FrBa2F5 (I4/mmm)

This crystal was derived from FrPb2F5 (I4/mmm; itself a constructed crystal) by replacing Pb by Ba.

Method
r2SCAN: meta-GGA DFT (our DFT code), gave the structure
HSE06: hybrid DFT (our DFT code), relaxed for itself
PBEsol: plane-wave DFT (our DFT code), relaxed for itself
PBEsol+SOC: plane-wave DFT (VASP), at the r2SCAN geometry

Computing times, on virtual CPUs of a shared AMD EPYC server
Method | k-points | One run
r2SCAN (our DFT code) | 6×6×6 | 51 s on 1 CPU
PBEsol (our DFT code) | 6×6×6 | 33 s on 1 CPU
PBEsol+SOC (VASP) | 6×6×6 | not given
r2SCAN+SOC (our DFT code) | 6×6×6 | 85 s on 1 CPU
MS0 (VASP) | 6×6×6 | not given
DD-r2SCANH (VASP) | 3×3×3 | not given
HSE06 (our DFT code) | 4×4×4 | 49 s on 2 CPUs
One run is the wall time to compute the 8-atom cell from scratch, at fixed geometry with those k-points, plus any analysis of its bands, orbitals and charges, which differs between methods. One run of DD-r2SCANH (VASP) leaves out the run for its permittivity. Semilocal runs correct the energies, forces and stresses of HSE06 (our DFT code) for a coarse k-mesh, and a single run's time leaves them out.

The HSE06 k-mesh is coarse, which can put its gap about 0.05 eV off.

Structure
The crystal is tetragonal, I4/mmm (No. 139), with a = 5.014 Å, c = 14.396 Å. Its sites are F 2b (0, 0, 1/2), 8g (0, 1/2, 0.1506); Ba 4e (0, 0, 0.3261); Fr 2a (0, 0, 0). Ba has 5 F at 2.50 to 2.53 Å.

Properties
Property | r2SCAN | HSE06 | PBEsol | PBEsol+SOC
Band gap (eV) | 6.45 | 7.35 | 5.59 | 5.50
Formation energy (eV/atom) | −3.684 | −3.545 | −3.425 | n/a
Volume per atom (Å³) | 22.62 | 23.96 | 22.50 | n/a
Harmonic-mean electron mass (m_e) | 0.458 | 0.466 | 0.443 | n/a
Long-wavelength refractive index | 1.53 | n/a | 1.57 | n/a
Highest TO phonon at Γ (cm⁻¹) | 319 | 321 | 328 | n/a

In r2SCAN the valence edge is mainly F p; the conduction edge is mainly Ba s and Fr s. The hybrid DD-r2SCANH in the program VASP disagrees on the band gap, giving 10.46 eV.

Stability
At 0 K, r2SCAN finds it unstable, with imaginary vibration at the zone centre (down to 62i cm⁻¹).